Relaxed structures from a DFT study of interstitial Co in Al2O3 (R-3c)

They can include metastable forms and reference structures, such as a clean host or a free molecule. Learned potentials proposed many of the starting structures, and made any amorphous part.

A periodic cell (Al76CoO114, charge +3), relaxed in HSE06:
191
Lattice="4.7529 10.9763 -4.3267 7.1293 -9.6043 -4.3267 -11.8822 -1.372 -4.3267" pbc="T T T"
O -0.733 -1.491 -11.894
O 1.641 0.143 -11.896
O -0.925 1.367 -11.896
Al -0.013 -0.006 -11.049
Al 0.011 -2.738 -10.585
Al -2.381 1.375 -10.576
Al 2.404 1.317 -10.527
O 0.739 1.287 -9.756
O -1.634 -5.505 -9.703
O -3.802 -4.123 -9.734
O 0.924 -4.111 -9.738
O -1.643 -2.887 -9.737
O 3.101 -2.862 -9.729
O -4.017 -1.263 -9.739
O 0.731 -1.253 -9.74
O 5.48 -1.263 -9.736
O -1.447 0.004 -9.74
O 3.307 -0.023 -9.727
O -4.022 1.259 -9.743
O 5.473 1.259 -9.746
O 3.087 2.824 -9.677
O -1.647 2.863 -9.746
O -3.835 4.117 -9.736
O 0.901 4.146 -9.677
O -1.674 5.379 -9.727
Al 0.087 -5.469 -8.899
Al -4.814 -5.421 -8.899
Al 2.376 -1.386 -8.882
Al 7.125 -1.363 -8.903
Al -2.374 -1.349 -8.899
Al -4.744 2.743 -8.903
Al -0.023 2.735 -8.874
Al 4.771 2.73 -8.874
Al -2.389 6.867 -8.882
Co -2.377 -6.86 -8.654
Al -4.842 -8.251 -8.408
Al 2.397 -4.108 -8.408
Al -2.35 -4.03 -8.408
Al -4.742 -0.006 -8.425
Al 0.004 -0.008 -8.41
Al 4.756 -0.009 -8.405
Al 9.505 0.014 -8.425
Al -2.387 4.118 -8.405
Al -4.757 8.21 -8.408
Al 2.376 4.116 -8.241
O -0.953 -9.597 -7.573
O -3.12 -8.215 -7.604
O -0.832 -6.826 -7.604
O -5.46 -6.725 -7.573
O -3.179 -5.539 -7.604
O 1.431 -5.51 -7.57
O -0.719 -4.258 -7.573
O -5.451 -4.237 -7.57
O 4.032 -4.234 -7.567
O -3.108 -2.627 -7.569
O 1.65 -2.642 -7.569
O 6.408 -2.631 -7.561
O -5.679 -1.364 -7.568
O -0.922 -1.384 -7.585
O 3.832 -1.376 -7.565
O 8.574 -1.349 -7.58
O -3.1 -0.116 -7.578
O 1.651 -0.118 -7.577
O 6.4 -0.109 -7.571
O -5.457 1.481 -7.58
O -0.728 1.477 -7.578
O 4.033 1.479 -7.571
O 8.779 1.491 -7.578
O -3.296 2.743 -7.571
O 6.213 2.748 -7.578
O -5.484 3.998 -7.561
O -0.738 3.999 -7.571
O 8.788 4.011 -7.585
O -7.87 5.574 -7.551
O -3.109 5.601 -7.564
O -5.684 6.856 -7.567
O -0.929 6.861 -7.577
O -3.114 8.124 -7.569
O 1.446 2.732 -7.546
O 4.039 4.003 -7.546
O 1.642 5.613 -7.546
Al 9.476 -2.688 -6.78
Al -7.068 1.369 -6.78
Al -7.147 -6.86 -6.725
Al 2.387 -6.868 -6.722
Al -4.753 -2.731 -6.722
Al 0.008 -2.729 -6.725
Al 4.753 -2.739 -6.731
Al 2.383 1.349 -6.734
Al -2.38 1.365 -6.738
Al 7.136 1.374 -6.738
Al -4.75 5.485 -6.731
Al -0.025 5.493 -6.734
Al 4.768 5.507 -6.734
Al -2.369 9.59 -6.725
Al -2.377 -6.86 -6.391
Al 4.741 -5.481 -6.258
Al -7.131 -1.385 -6.258
Al 7.12 -1.357 -6.256
Al -4.736 2.744 -6.256
Al 2.375 -9.609 -6.249
Al -4.816 -5.485 -6.201
Al 0.033 -5.435 -6.201
Al -2.372 -1.37 -6.249
Al 2.381 -1.378 -6.242
Al -0.017 2.726 -6.246
Al 4.776 2.739 -6.246
Al -2.385 6.859 -6.242
Al 2.368 6.884 -6.246
Al 7.131 6.868 -6.242
O 3.095 -8.114 -5.413
O 0.891 -6.863 -5.429
O 5.697 -6.838 -5.411
O 3.095 -5.599 -5.413
O 7.96 -5.522 -5.376
O -8.784 -3.999 -5.402
O -4.009 -4.028 -5.429
O 0.742 -3.984 -5.401
O 5.473 -4.004 -5.411
O -6.205 -2.751 -5.413
O -1.452 -2.749 -5.419
O 3.303 -2.742 -5.402
O -8.776 -1.489 -5.411
O -4.027 -1.493 -5.413
O 0.729 -1.482 -5.409
O 5.49 -1.49 -5.395
O -6.433 0.121 -5.411
O -1.653 0.109 -5.416
O 3.109 0.109 -5.402
O -8.705 1.423 -5.376
O -3.84 1.366 -5.412
O 0.92 1.362 -5.409
O 5.68 1.371 -5.403
O -6.424 2.609 -5.407
O -1.654 2.627 -5.403
O 3.109 2.62 -5.435
O -4.037 4.222 -5.395
O 0.712 4.229 -5.435
O 5.489 4.233 -5.409
O -1.462 5.484 -5.402
O 3.305 5.5 -5.435
O 0.718 6.754 -5.409
O 5.479 6.756 -5.402
O 3.101 8.351 -5.403
O 0.92 9.609 -5.416
O -1.614 -5.598 -5.35
Al 2.376 4.116 -4.739
Al 4.731 -8.24 -4.572
Al 2.387 -4.109 -4.556
Al -9.535 -0.086 -4.572
Al -4.736 -0.014 -4.572
Al -0.007 -0.008 -4.576
Al 4.761 0.001 -4.571
Al -2.382 4.108 -4.571
Al 4.747 8.24 -4.571
Al -2.374 -4.093 -4.547
Al 2.38 -6.852 -4.083
Al -4.763 -2.744 -4.083
Al 0.005 -2.736 -4.078
Al 4.734 -2.729 -4.081
Al -7.07 1.305 -4.082
Al 2.373 1.349 -4.106
Al -2.389 1.365 -4.098
Al -0.02 5.502 -4.106
Al 4.774 5.498 -4.106
O 1.652 -5.371 -3.25
O -3.111 -2.853 -3.251
O -5.492 -1.254 -3.258
O -3.305 -0.001 -3.251
O -0.743 1.241 -3.253
O 1.612 2.854 -3.304
O 3.851 4.087 -3.304
O 1.664 5.409 -3.304
O -0.922 -4.105 -3.244
O 3.838 -4.11 -3.242
O 1.651 -2.853 -3.238
O -0.731 -1.262 -3.244
O 4.025 -1.25 -3.241
O 1.45 0.006 -3.234
O -5.475 1.26 -3.243
O 4.007 1.284 -3.225
O -3.096 2.856 -3.241
O -0.893 4.119 -3.225
Al -0.035 2.692 -2.453
Al -2.382 -1.366 -2.411
Al 2.371 -1.374 -2.405
Al 2.376 4.116 -2.263
Al -0.009 -0.015 -1.929
O 0.921 -1.36 -1.068
O -1.651 -0.102 -1.085
O 0.717 1.514 -1.08

A periodic cell (Al76CoO114, charge +2, net moment 3 μB), relaxed in HSE06:
191
Lattice="4.7529 10.9763 -4.3267 7.1293 -9.6043 -4.3267 -11.8822 -1.372 -4.3267" pbc="T T T"
O -0.73 -1.488 -11.896
O 1.645 0.116 -11.899
O -0.933 1.357 -11.893
Al -0.01 -0.008 -11.048
Al 0.008 -2.736 -10.585
Al 2.379 1.338 -10.551
Al -2.383 1.373 -10.575
O -1.61 -5.407 -9.778
O -3.813 -4.126 -9.729
O 0.931 -4.102 -9.74
O -1.647 -2.861 -9.734
O 3.106 -2.857 -9.732
O -4.022 -1.263 -9.736
O 0.729 -1.257 -9.738
O 5.479 -1.26 -9.735
O -1.453 0.004 -9.736
O 3.3 -0.009 -9.734
O -4.025 1.259 -9.737
O 0.728 1.268 -9.734
O 5.476 1.261 -9.743
O 3.09 2.827 -9.669
O -1.647 2.859 -9.743
O -3.832 4.116 -9.735
O 0.903 4.14 -9.669
O -1.659 5.378 -9.734
Al 0.072 -5.456 -8.906
Al -4.817 -5.441 -8.903
Al 2.376 -1.378 -8.889
Al 7.126 -1.365 -8.898
Al -2.377 -1.347 -8.896
Al -4.746 2.743 -8.898
Al -0.021 2.733 -8.874
Al 4.771 2.732 -8.874
Al -2.382 6.862 -8.889
Co -2.377 -6.86 -8.653
Al -4.826 -8.265 -8.401
Al 2.396 -4.105 -8.41
Al -2.368 -4.035 -8.408
Al -4.749 -0.003 -8.417
Al 0.002 -0.006 -8.409
Al 4.755 -0.007 -8.409
Al 9.505 0.006 -8.417
Al -2.384 4.117 -8.409
Al -4.754 8.207 -8.41
Al 2.376 4.116 -8.255
O -0.941 -9.595 -7.578
O -5.462 -6.736 -7.578
O 1.448 -5.495 -7.575
O -5.472 -4.23 -7.574
O -0.727 -4.249 -7.579
O 4.03 -4.229 -7.57
O -3.112 -2.617 -7.568
O 1.648 -2.637 -7.571
O 6.405 -2.633 -7.564
O -5.678 -1.368 -7.568
O -0.923 -1.379 -7.577
O 3.83 -1.374 -7.57
O 8.581 -1.363 -7.572
O -3.104 -0.111 -7.574
O 1.65 -0.118 -7.575
O 6.401 -0.112 -7.571
O -5.472 1.482 -7.572
O -0.731 1.478 -7.572
O 4.035 1.477 -7.569
O 8.775 1.484 -7.575
O -3.299 2.743 -7.571
O 6.213 2.744 -7.572
O -5.484 4.001 -7.564
O -0.739 3.999 -7.57
O 8.784 4.007 -7.578
O -7.859 5.592 -7.573
O -3.106 5.601 -7.57
O -5.678 6.856 -7.571
O -0.928 6.862 -7.576
O -3.109 8.123 -7.571
O -3.144 -8.314 -7.529
O -0.745 -6.797 -7.535
O -3.245 -5.479 -7.538
O 1.446 2.732 -7.543
O 4.039 4.003 -7.544
O 1.642 5.612 -7.544
Al 9.502 -2.711 -6.756
Al -7.099 1.36 -6.757
Al -7.138 -6.86 -6.727
Al 2.386 -6.863 -6.723
Al -4.756 -2.733 -6.723
Al 0.004 -2.738 -6.727
Al 4.75 -2.739 -6.732
Al 2.384 1.35 -6.734
Al -2.382 1.369 -6.732
Al 7.133 1.369 -6.733
Al -4.748 5.487 -6.732
Al -0.024 5.492 -6.735
Al 4.768 5.506 -6.735
Al -2.374 9.597 -6.727
Al -2.379 -6.866 -6.406
Al 4.742 -5.485 -6.258
Al -7.128 -1.383 -6.258
Al 7.125 -1.365 -6.254
Al -4.746 2.743 -6.253
Al 2.378 -9.61 -6.248
Al -4.785 -5.477 -6.223
Al 0.024 -5.467 -6.225
Al -2.373 -1.368 -6.248
Al 2.376 -1.378 -6.247
Al -0.016 2.726 -6.245
Al 4.775 2.74 -6.245
Al -2.382 6.863 -6.247
Al 2.368 6.882 -6.246
Al 7.134 6.863 -6.248
O 3.098 -8.119 -5.41
O 0.911 -6.863 -5.41
O 5.68 -6.854 -5.405
O 3.099 -5.6 -5.412
O 7.873 -5.552 -5.445
O -8.78 -4.006 -5.406
O -4.019 -4.012 -5.41
O 0.733 -3.997 -5.408
O 5.464 -4.003 -5.413
O -6.206 -2.748 -5.412
O -1.454 -2.748 -5.417
O 3.297 -2.743 -5.406
O -8.772 -1.499 -5.412
O -4.025 -1.489 -5.41
O 0.727 -1.485 -5.408
O 5.486 -1.488 -5.402
O -6.412 0.114 -5.406
O -1.652 0.111 -5.41
O 3.106 0.107 -5.407
O -8.639 1.363 -5.442
O -3.837 1.37 -5.409
O 0.92 1.361 -5.41
O 5.679 1.37 -5.404
O -6.422 2.619 -5.403
O -1.654 2.628 -5.404
O 3.109 2.62 -5.436
O -4.033 4.225 -5.402
O 0.713 4.229 -5.436
O 5.49 4.233 -5.411
O -1.462 5.488 -5.408
O 3.305 5.5 -5.437
O 0.717 6.755 -5.411
O 5.483 6.754 -5.409
O 3.102 8.35 -5.405
O 0.921 9.606 -5.41
O -1.62 -5.599 -5.345
Al 2.376 4.116 -4.725
Al 4.732 -8.244 -4.57
Al 2.38 -4.113 -4.563
Al -9.516 -0.082 -4.572
Al -4.734 -0.012 -4.57
Al -0.005 -0.006 -4.57
Al 4.758 -0.001 -4.571
Al -2.381 4.111 -4.571
Al 4.75 8.238 -4.571
Al -2.375 -4.095 -4.548
Al 2.379 -6.856 -4.083
Al -4.759 -2.744 -4.083
Al 0.004 -2.738 -4.083
Al 4.733 -2.732 -4.084
Al -7.067 1.324 -4.077
Al -2.382 1.369 -4.09
Al 2.374 1.351 -4.105
Al -0.019 5.5 -4.106
Al 4.772 5.498 -4.106
O -5.487 -1.256 -3.251
O 1.619 2.855 -3.309
O 3.849 4.091 -3.311
O 1.662 5.405 -3.311
O 1.653 -5.372 -3.249
O -0.922 -4.105 -3.244
O 3.836 -4.114 -3.245
O -3.108 -2.851 -3.246
O 1.65 -2.856 -3.244
O -0.728 -1.26 -3.245
O 4.023 -1.255 -3.244
O -3.298 -0.002 -3.248
O 1.453 0.004 -3.237
O -5.465 1.259 -3.24
O -0.734 1.253 -3.245
O 4.017 1.267 -3.243
O -3.1 2.856 -3.242
O -0.912 4.119 -3.244
Al -2.377 -1.366 -2.406
Al 2.372 -1.376 -2.406
Al -0.026 2.723 -2.428
Al 2.377 4.121 -2.247
Al -0.005 -0.007 -1.926
O 0.921 -1.366 -1.076
O -1.649 -0.107 -1.082
O 0.726 1.504 -1.074

A periodic cell (Al76CoO114, charge +1, net moment 2 μB), relaxed in HSE06:
191
Lattice="4.7529 10.9763 -4.3267 7.1293 -9.6043 -4.3267 -11.8822 -1.372 -4.3267" pbc="T T T"
O -0.722 -1.483 -11.898
O 1.65 0.113 -11.897
O -0.921 1.371 -11.898
Al 0.002 0.001 -11.055
Al 0.002 -2.743 -10.576
Al -2.373 1.374 -10.575
Al 2.36 1.383 -10.574
O -1.647 -5.38 -9.734
O -3.827 -4.124 -9.714
O 0.916 -4.119 -9.739
O -1.644 -2.86 -9.735
O 3.086 -2.859 -9.734
O -4.021 -1.252 -9.714
O 0.726 -1.259 -9.735
O 5.428 -1.288 -9.687
O -1.453 0.001 -9.737
O 3.285 0.007 -9.735
O -4.024 1.263 -9.734
O 0.723 1.262 -9.733
O 5.479 1.25 -9.736
O -1.65 2.855 -9.735
O 3.103 2.857 -9.734
O -3.833 4.117 -9.735
O 0.92 4.118 -9.729
O -1.65 5.374 -9.743
Al -4.758 -5.505 -8.896
Al 0.003 -5.489 -8.895
Al -2.36 -1.368 -8.896
Al 2.367 -1.372 -8.89
Al -4.754 2.747 -8.895
Al -0.003 2.742 -8.893
Al 4.752 2.749 -8.893
Al -2.398 6.845 -8.906
Al 7.129 -1.372 -8.639
Al -4.753 -8.236 -8.412
Al -2.365 -4.129 -8.411
Al 2.374 -4.115 -8.414
Al -4.748 0.016 -8.411
Al 0.002 0.002 -8.412
Al 4.729 0.01 -8.401
Al 9.527 0.015 -8.401
Al -2.382 4.108 -8.417
Al 2.377 4.111 -8.414
Al -4.758 8.234 -8.414
O -0.933 -9.59 -7.573
O -3.109 -8.341 -7.568
O -5.482 -6.752 -7.573
O -0.728 -6.746 -7.572
O -3.298 -5.495 -7.572
O 1.455 -5.483 -7.574
O -5.485 -4.237 -7.593
O -0.726 -4.23 -7.57
O 4.027 -4.226 -7.578
O -3.095 -2.632 -7.593
O 1.648 -2.632 -7.572
O -5.68 -1.364 -7.593
O -0.918 -1.372 -7.573
O 3.829 -1.372 -7.564
O -3.098 -0.109 -7.572
O 1.649 -0.111 -7.572
O -5.48 1.486 -7.57
O -0.728 1.478 -7.568
O 4.021 1.488 -7.571
O 8.779 1.486 -7.564
O -3.3 2.743 -7.572
O 1.453 2.744 -7.57
O 6.209 2.742 -7.578
O -5.485 4.001 -7.574
O -0.734 3.987 -7.573
O 4.026 4.003 -7.573
O 8.779 4.005 -7.572
O -7.86 5.6 -7.578
O -3.117 5.593 -7.572
O 1.65 5.61 -7.571
O -0.924 6.801 -7.62
O -5.676 6.86 -7.573
O -3.096 8.114 -7.571
O 6.412 -2.651 -7.523
O 8.595 -1.354 -7.523
O 6.38 -0.112 -7.523
Al -4.753 -2.744 -6.847
Al -7.134 -6.863 -6.732
Al -2.374 -6.861 -6.731
Al 2.378 -6.841 -6.733
Al 4.738 -2.751 -6.718
Al 9.519 -2.753 -6.718
Al 0.004 -2.746 -6.732
Al -7.13 1.377 -6.732
Al -2.377 1.374 -6.731
Al 2.374 1.373 -6.728
Al 7.13 1.388 -6.718
Al 0.006 5.435 -6.734
Al -4.771 5.48 -6.733
Al 4.769 5.477 -6.733
Al -2.426 9.626 -6.734
Co 0 8.232 -6.49
Al -4.754 -5.504 -6.262
Al 0.002 -5.489 -6.252
Al -7.143 -1.363 -6.262
Al -2.362 -1.365 -6.262
Al -4.753 2.747 -6.252
Al 7.127 6.859 -6.252
Al 2.37 -9.551 -6.246
Al 4.753 -5.491 -6.249
Al 2.372 -1.37 -6.248
Al -9.506 2.739 -6.248
Al -0.002 2.724 -6.248
Al 4.75 2.745 -6.249
Al -2.42 6.828 -6.246
Al 2.425 6.838 -6.246
Al 7.129 -1.372 -6.133
O -4.004 -4.005 -5.457
O -6.219 -2.763 -5.457
O -4.036 -1.465 -5.457
O 3.11 -8.103 -5.407
O 0.922 -6.861 -5.411
O 5.676 -6.86 -5.408
O -1.645 -5.605 -5.409
O 3.104 -5.595 -5.412
O 7.856 -5.603 -5.41
O -8.784 -4.006 -5.409
O 0.727 -4.006 -5.409
O 5.474 -4.007 -5.408
O -1.453 -2.744 -5.416
O 3.294 -2.744 -5.408
O -8.776 -1.484 -5.403
O 0.728 -1.484 -5.408
O 5.471 -1.484 -5.387
O -6.403 0.113 -5.416
O -1.651 0.11 -5.403
O 3.102 0.113 -5.41
O -8.585 1.373 -5.408
O -3.83 1.378 -5.409
O 0.921 1.367 -5.406
O 5.674 1.379 -5.408
O -6.401 2.632 -5.409
O -1.65 2.631 -5.407
O 3.103 2.63 -5.408
O -4.026 4.229 -5.411
O 0.727 4.214 -5.408
O 5.485 4.225 -5.412
O -1.446 5.492 -5.409
O 3.309 5.474 -5.407
O 0.777 6.717 -5.36
O 5.479 6.747 -5.411
O 3.096 8.35 -5.409
O 0.923 9.663 -5.36
Al 4.758 -8.224 -4.563
Al -2.353 -4.127 -4.579
Al 2.374 -4.118 -4.568
Al -9.506 0.003 -4.566
Al -4.756 0.026 -4.579
Al 0.002 -0.001 -4.566
Al 4.741 0.013 -4.57
Al -2.38 4.113 -4.567
Al 2.381 4.108 -4.563
Al 4.757 8.231 -4.567
Al -4.753 -2.744 -4.341
Al 2.379 -6.859 -4.088
Al 0.009 -2.744 -4.091
Al 4.736 -2.748 -4.084
Al -7.134 1.38 -4.091
Al -2.373 1.375 -4.087
Al 2.373 1.373 -4.085
Al 0.003 5.462 -4.075
Al 4.753 5.485 -4.088
O -3.052 -2.828 -3.294
O -5.531 -1.229 -3.294
O 1.653 -5.379 -3.247
O -0.909 -4.123 -3.245
O 3.829 -4.117 -3.244
O 1.65 -2.857 -3.246
O -0.71 -1.257 -3.246
O 4.019 -1.257 -3.246
O -3.307 -0.004 -3.244
O 1.46 0.003 -3.242
O -5.48 1.274 -3.245
O -0.727 1.259 -3.243
O 4.023 1.263 -3.246
O -3.104 2.857 -3.246
O 1.647 2.856 -3.245
O -0.923 4.11 -3.244
O 3.831 4.115 -3.245
O 1.65 5.375 -3.238
Al 2.374 -1.374 -2.405
Al -2.333 -1.34 -2.407
Al 0 2.741 -2.401
Al 0.018 0.008 -1.921
O 0.922 -1.372 -1.081
O -1.637 -0.105 -1.082
O 0.732 1.487 -1.08

A periodic cell (Al76CoO114, charge +3), relaxed in DD-r2SCAN (32.2% exact exchange):
191
Lattice="4.7188 10.8976 -4.2966 7.0782 -9.5354 -4.2966 -11.797 -1.3622 -4.2966" pbc="T T T"
O -0.728 -1.48 -11.811
O 1.63 0.142 -11.815
O -0.917 1.355 -11.813
Al -0.012 -0.007 -10.971
Al 0.011 -2.719 -10.512
Al 2.385 1.309 -10.456
Al -2.364 1.364 -10.502
O -3.775 -4.097 -9.665
O 0.916 -4.08 -9.67
O -1.631 -2.867 -9.668
O 3.08 -2.841 -9.661
O -3.988 -1.256 -9.67
O 5.441 -1.255 -9.668
O 0.727 -1.245 -9.672
O -1.437 0.003 -9.671
O 3.282 -0.022 -9.661
O -3.993 1.25 -9.674
O 0.733 1.277 -9.686
O 5.434 1.251 -9.678
O -1.634 2.841 -9.678
O -3.808 4.087 -9.668
O -1.66 5.341 -9.661
O -1.625 -5.469 -9.639
O 3.066 2.803 -9.607
O 0.894 4.116 -9.607
Al -4.782 -5.385 -8.838
Al 0.086 -5.427 -8.838
Al 2.359 -1.375 -8.82
Al 7.074 -1.353 -8.839
Al -2.356 -1.34 -8.836
Al -4.71 2.723 -8.839
Al -0.022 2.715 -8.81
Al 4.737 2.71 -8.81
Al -2.371 6.817 -8.82
Co -2.36 -6.811 -8.593
Al 2.38 -4.079 -8.35
Al -4.708 -0.006 -8.366
Al 0.004 -0.008 -8.351
Al 9.437 0.012 -8.366
Al -4.723 8.15 -8.35
Al -4.806 -8.196 -8.349
Al -2.336 -4.001 -8.349
Al 4.722 -0.01 -8.347
Al -2.37 4.088 -8.347
Al 2.359 4.086 -8.184
O -0.945 -9.526 -7.521
O -3.095 -8.154 -7.548
O -0.83 -6.776 -7.548
O -5.419 -6.68 -7.521
O -3.155 -5.504 -7.548
O 1.421 -5.471 -7.518
O -5.412 -4.207 -7.518
O -0.717 -4.228 -7.521
O 4.003 -4.203 -7.515
O -3.087 -2.609 -7.516
O 1.637 -2.624 -7.516
O 6.362 -2.614 -7.508
O -5.637 -1.355 -7.514
O -0.915 -1.375 -7.532
O 3.805 -1.367 -7.512
O 8.514 -1.341 -7.525
O -3.078 -0.115 -7.525
O 1.638 -0.117 -7.524
O 6.354 -0.108 -7.518
O -5.419 1.469 -7.525
O -0.723 1.465 -7.524
O 4.005 1.466 -7.518
O 8.716 1.478 -7.525
O -3.271 2.723 -7.518
O 1.437 2.712 -7.492
O 6.17 2.727 -7.524
O -5.445 3.97 -7.508
O -0.733 3.971 -7.518
O 4.01 3.974 -7.492
O 8.725 3.982 -7.532
O -7.813 5.533 -7.5
O -3.087 5.56 -7.512
O 1.63 5.572 -7.492
O -5.642 6.807 -7.515
O -0.921 6.812 -7.524
O -3.092 8.066 -7.516
Al -7.095 -6.811 -6.677
Al 2.37 -6.818 -6.674
Al -4.719 -2.712 -6.674
Al 0.007 -2.711 -6.677
Al 4.718 -2.72 -6.684
Al 9.411 -2.672 -6.73
Al 2.366 1.339 -6.687
Al -7.02 1.358 -6.73
Al -2.363 1.355 -6.69
Al 7.085 1.363 -6.69
Al -4.715 5.446 -6.684
Al -0.024 5.454 -6.687
Al 4.735 5.467 -6.687
Al -2.352 9.521 -6.677
Al -2.36 -6.811 -6.342
Al 2.359 -9.541 -6.205
Al -4.778 -5.446 -6.159
Al 0.032 -5.4 -6.159
Al 4.707 -5.442 -6.215
Al -7.079 -1.376 -6.215
Al -2.356 -1.36 -6.205
Al 2.363 -1.368 -6.2
Al 7.069 -1.349 -6.213
Al -4.703 2.724 -6.213
Al -0.017 2.706 -6.203
Al 4.742 2.719 -6.203
Al -2.367 6.81 -6.2
Al 2.351 6.834 -6.203
Al 7.08 6.817 -6.2
O 3.074 -8.058 -5.375
O 0.885 -6.815 -5.39
O 5.656 -6.79 -5.371
O 3.073 -5.559 -5.375
O -8.72 -3.972 -5.365
O -3.98 -3.999 -5.39
O 0.736 -3.958 -5.364
O 5.434 -3.977 -5.374
O -6.161 -2.732 -5.375
O -1.442 -2.73 -5.381
O 3.279 -2.723 -5.365
O -8.711 -1.479 -5.374
O -3.998 -1.482 -5.375
O 0.724 -1.471 -5.372
O 5.452 -1.48 -5.358
O -6.387 0.12 -5.371
O -1.641 0.107 -5.377
O 3.088 0.106 -5.365
O -3.813 1.356 -5.373
O 0.913 1.351 -5.372
O 5.639 1.361 -5.365
O -6.379 2.592 -5.368
O -1.642 2.608 -5.365
O 3.088 2.601 -5.397
O -4.008 4.191 -5.358
O 0.708 4.198 -5.397
O 5.45 4.202 -5.372
O -1.452 5.445 -5.365
O 3.281 5.46 -5.397
O 0.713 6.706 -5.372
O 5.441 6.707 -5.365
O 3.079 8.29 -5.365
O 0.913 9.539 -5.377
O -1.602 -5.558 -5.311
O 7.907 -5.484 -5.342
O -8.643 1.416 -5.342
Al 2.359 4.086 -4.705
Al 4.697 -8.182 -4.539
Al -2.357 -4.063 -4.514
Al 2.37 -4.08 -4.524
Al -9.462 -0.087 -4.541
Al -4.702 -0.015 -4.539
Al -0.007 -0.008 -4.542
Al 4.727 0 -4.538
Al -2.364 4.079 -4.538
Al 4.714 8.18 -4.538
Al 2.363 -6.804 -4.054
Al -4.728 -2.725 -4.054
Al 0.006 -2.717 -4.05
Al 4.7 -2.71 -4.054
Al -7.016 1.298 -4.052
Al 2.356 1.338 -4.079
Al -2.371 1.355 -4.069
Al -0.019 5.463 -4.079
Al 4.74 5.458 -4.079
O 1.601 2.832 -3.282
O 3.824 4.057 -3.282
O 1.652 5.37 -3.282
O 1.64 -5.334 -3.228
O -0.914 -4.076 -3.221
O 3.812 -4.081 -3.22
O -3.089 -2.832 -3.228
O 1.639 -2.833 -3.216
O -0.725 -1.254 -3.221
O -5.453 -1.246 -3.235
O 3.997 -1.243 -3.218
O -3.28 -0.002 -3.228
O 1.441 0.005 -3.212
O -0.737 1.233 -3.229
O -5.435 1.252 -3.219
O 3.979 1.274 -3.203
O -3.074 2.834 -3.218
O -0.886 4.09 -3.203
Al -2.364 -1.357 -2.393
Al 2.354 -1.365 -2.387
Al -0.033 2.675 -2.433
Al 2.359 4.086 -2.251
Al -0.008 -0.014 -1.916
O 0.914 -1.35 -1.061
O -1.638 -0.101 -1.077
O 0.715 1.503 -1.071
